Relaxed structures from a DFT study of SiH2N(C(CH3)(NCH3))(CH3) adsorbed on Co(0001)

They can include metastable forms and reference structures, such as a clean host or a free molecule. Learned potentials proposed many of the starting structures, and made any amorphous part.

A slab (C4Co64H11N2Si, net moment 102 μB), relaxed in rev-vdW-DF2 with the first 32 atoms held:
82
Lattice="9.913 0 0 -4.9565 8.5849 0 0 0 25" pbc="T T F"
Co 0 1.431 6
Co 2.478 1.431 6
Co 4.957 1.431 6
Co 7.435 1.431 6
Co -1.239 3.577 6
Co 1.239 3.577 6
Co 3.717 3.577 6
Co 6.196 3.577 6
Co -2.478 5.723 6
Co 0 5.723 6
Co 2.478 5.723 6
Co 4.957 5.723 6
Co -3.717 7.87 6
Co -1.239 7.87 6
Co 1.239 7.87 6
Co 3.717 7.87 6
Co 1.239 0.715 8.001
Co 3.717 0.715 8.001
Co 6.196 0.715 8.001
Co 8.674 0.715 8.001
Co 0 2.862 8.001
Co 2.478 2.862 8.001
Co 4.957 2.862 8.001
Co 7.435 2.862 8.001
Co -1.239 5.008 8.001
Co 1.239 5.008 8.001
Co 3.717 5.008 8.001
Co 6.196 5.008 8.001
Co -2.478 7.154 8.001
Co 0 7.154 8.001
Co 2.478 7.154 8.001
Co 4.957 7.154 8.001
Co -0.001 1.433 10.041
Co 2.486 1.43 10.037
Co 4.969 1.417 10.039
Co 3.712 3.569 10.032
Co 6.195 3.573 10.019
Co -2.481 5.724 10.021
Co 0.013 5.732 10.018
Co 2.471 5.704 10.02
Co 4.952 5.716 10.03
Co -3.721 7.866 10.028
Co -1.235 7.872 10.025
Co 3.709 7.864 10.022
Co 7.439 1.438 10.065
Co -1.232 3.57 10.054
Co 1.222 3.561 10.058
Co 1.25 7.876 10.063
Co -1.221 5.077 11.939
Co 1.265 0.706 11.962
Co 3.724 0.715 11.978
Co 8.712 0.662 12.005
Co 2.457 2.853 11.983
Co 4.954 2.873 11.95
Co 7.432 2.96 12.019
Co 1.222 4.98 11.965
Co 3.735 4.968 11.969
Co 6.202 5.027 11.961
Co 2.557 7.062 12.005
Co 4.99 7.146 11.964
Co -2.464 7.166 11.972
Co -0.015 7.169 12.008
Co 6.215 0.772 12.056
Co -0.063 2.813 12.106
N -1.427 2.545 13.616
H 2.85 6.905 13.57
Si 1.332 7.66 13.773
C 8.265 1.147 13.888
N 6.828 0.803 14.028
H -1.037 4.463 14.409
H 6.046 2.667 14.701
H 0.274 0.815 14.831
C -1.073 3.419 14.755
C 9.133 0.54 14.98
H 5.008 1.256 14.994
C 6.051 1.606 14.994
H 4.112 8.029 14.973
H 0.95 7.169 15.14
H -0.088 3.164 15.179
H -1.831 3.345 15.555
H 8.818 0.892 15.982
H 6.465 1.498 16.012

A slab (C4Co64H11N2Si, net moment 102.7 μB), relaxed in rev-vdW-DF2 with the first 32 atoms held:
82
Lattice="9.913 0 0 -4.9565 8.5849 0 0 0 25" pbc="T T F"
Co 0 1.431 6
Co 2.478 1.431 6
Co 4.957 1.431 6
Co 7.435 1.431 6
Co -1.239 3.577 6
Co 1.239 3.577 6
Co 3.717 3.577 6
Co 6.196 3.577 6
Co -2.478 5.723 6
Co 0 5.723 6
Co 2.478 5.723 6
Co 4.957 5.723 6
Co -3.717 7.87 6
Co -1.239 7.87 6
Co 1.239 7.87 6
Co 3.717 7.87 6
Co 1.239 0.715 8.001
Co 3.717 0.715 8.001
Co 6.196 0.715 8.001
Co 8.674 0.715 8.001
Co 0 2.862 8.001
Co 2.478 2.862 8.001
Co 4.957 2.862 8.001
Co 7.435 2.862 8.001
Co -1.239 5.008 8.001
Co 1.239 5.008 8.001
Co 3.717 5.008 8.001
Co 6.196 5.008 8.001
Co -2.478 7.154 8.001
Co 0 7.154 8.001
Co 2.478 7.154 8.001
Co 4.957 7.154 8.001
Co -0.01 1.413 10.045
Co 2.489 1.432 10.007
Co 4.962 1.427 10.033
Co 7.452 1.416 10.048
Co -1.234 3.576 10.027
Co 1.249 3.57 10.023
Co 3.721 3.576 10.032
Co 6.198 3.572 10.033
Co -2.474 5.721 10.033
Co 0.003 5.72 10.021
Co 4.962 5.721 10.027
Co -3.726 7.866 10.045
Co -1.238 7.873 10.029
Co 2.488 5.744 10.054
Co 1.265 7.855 10.053
Co 3.713 7.86 10.106
Co 1.23 4.988 11.944
Co -0.025 7.152 11.947
Co 1.286 0.749 11.974
Co 3.713 0.717 11.976
Co 6.166 0.729 11.956
Co 0.013 2.873 11.956
Co 2.479 2.857 11.97
Co 4.955 2.859 11.981
Co 7.431 2.877 11.958
Co -1.239 5.007 11.966
Co 3.721 4.983 11.959
Co 6.218 4.981 11.975
Co 4.991 7.071 12.04
Co -2.457 7.154 11.982
Co 8.655 0.749 12.072
Co 2.447 7.151 12.124
H 4.923 6.823 13.646
Si -4.554 8.439 13.791
N 2.306 7.317 14.126
H 1.602 5.346 14.234
N 8.643 0.61 14.264
H -0.276 2.451 14.439
C 1.521 6.282 14.811
C 2.741 8.328 14.828
H 7.933 2.511 14.926
H 0.452 6.553 14.856
C -1.068 1.897 14.966
H -3.917 8.371 15.157
H 1.898 6.074 15.825
H -0.748 1.756 16.012
C 7.218 0.049 16.22
H 6.804 1.068 16.249
H 1.476 7.949 16.545
H 8.046 0.014 16.946

A slab (C4Co64H11N2Si, net moment 102.4 μB), relaxed in rev-vdW-DF2 with the first 32 atoms held:
82
Lattice="9.913 0 0 -4.9565 8.5849 0 0 0 25" pbc="T T F"
Co 0 1.431 6
Co 2.478 1.431 6
Co 4.957 1.431 6
Co 7.435 1.431 6
Co -1.239 3.577 6
Co 1.239 3.577 6
Co 3.717 3.577 6
Co 6.196 3.577 6
Co -2.478 5.723 6
Co 0 5.723 6
Co 2.478 5.723 6
Co 4.957 5.723 6
Co -3.717 7.87 6
Co -1.239 7.87 6
Co 1.239 7.87 6
Co 3.717 7.87 6
Co 1.239 0.715 8.001
Co 3.717 0.715 8.001
Co 6.196 0.715 8.001
Co 8.674 0.715 8.001
Co 0 2.862 8.001
Co 2.478 2.862 8.001
Co 4.957 2.862 8.001
Co 7.435 2.862 8.001
Co -1.239 5.008 8.001
Co 1.239 5.008 8.001
Co 3.717 5.008 8.001
Co 6.196 5.008 8.001
Co -2.478 7.154 8.001
Co 0 7.154 8.001
Co 2.478 7.154 8.001
Co 4.957 7.154 8.001
Co 0.007 1.424 10.024
Co 2.482 1.436 10.033
Co 4.958 1.421 10.03
Co 7.436 1.43 10.029
Co -1.236 3.573 10.019
Co 1.247 3.588 10.03
Co 3.721 3.587 10.04
Co 6.197 3.568 10.025
Co -2.472 5.723 10.022
Co -0.001 5.716 10.049
Co 4.944 5.707 10.04
Co -3.711 7.868 10.03
Co -1.244 7.873 10.006
Co 1.278 7.852 10.045
Co 3.71 7.861 10.042
Co 2.481 5.727 10.113
Co -0.001 2.829 11.948
Co 6.191 4.991 11.937
Co -0.024 7.24 11.947
Co 4.99 7.178 11.928
Co 1.246 0.721 11.97
Co 3.717 0.73 11.981
Co 6.199 0.71 11.974
Co 8.669 0.725 11.962
Co 7.42 2.833 11.97
Co 2.481 2.859 11.962
Co 4.959 2.854 11.97
Co -1.313 4.94 12.018
Co 1.207 4.984 12.026
Co -2.461 7.164 11.963
Co 3.737 4.986 12.097
Co 2.487 7.162 12.206
H -1.326 4.53 13.557
N 3.444 6.101 13.726
Si -0.529 6.06 13.769
N 1.171 5.419 14.048
C 2.159 6.489 14.082
H 5.495 6.172 14.225
C 4.533 6.51 14.637
H 4.586 7.6 14.793
H 0.673 3.548 14.882
H 2.414 3.927 14.906
C 1.407 4.351 15.043
H 2.604 8.395 15.027
H -1.104 6.353 15.13
C 1.959 7.52 15.173
H 0.92 7.878 15.168
H 4.385 6.016 15.614
H 1.3 4.738 16.072
H 2.169 7.089 16.171
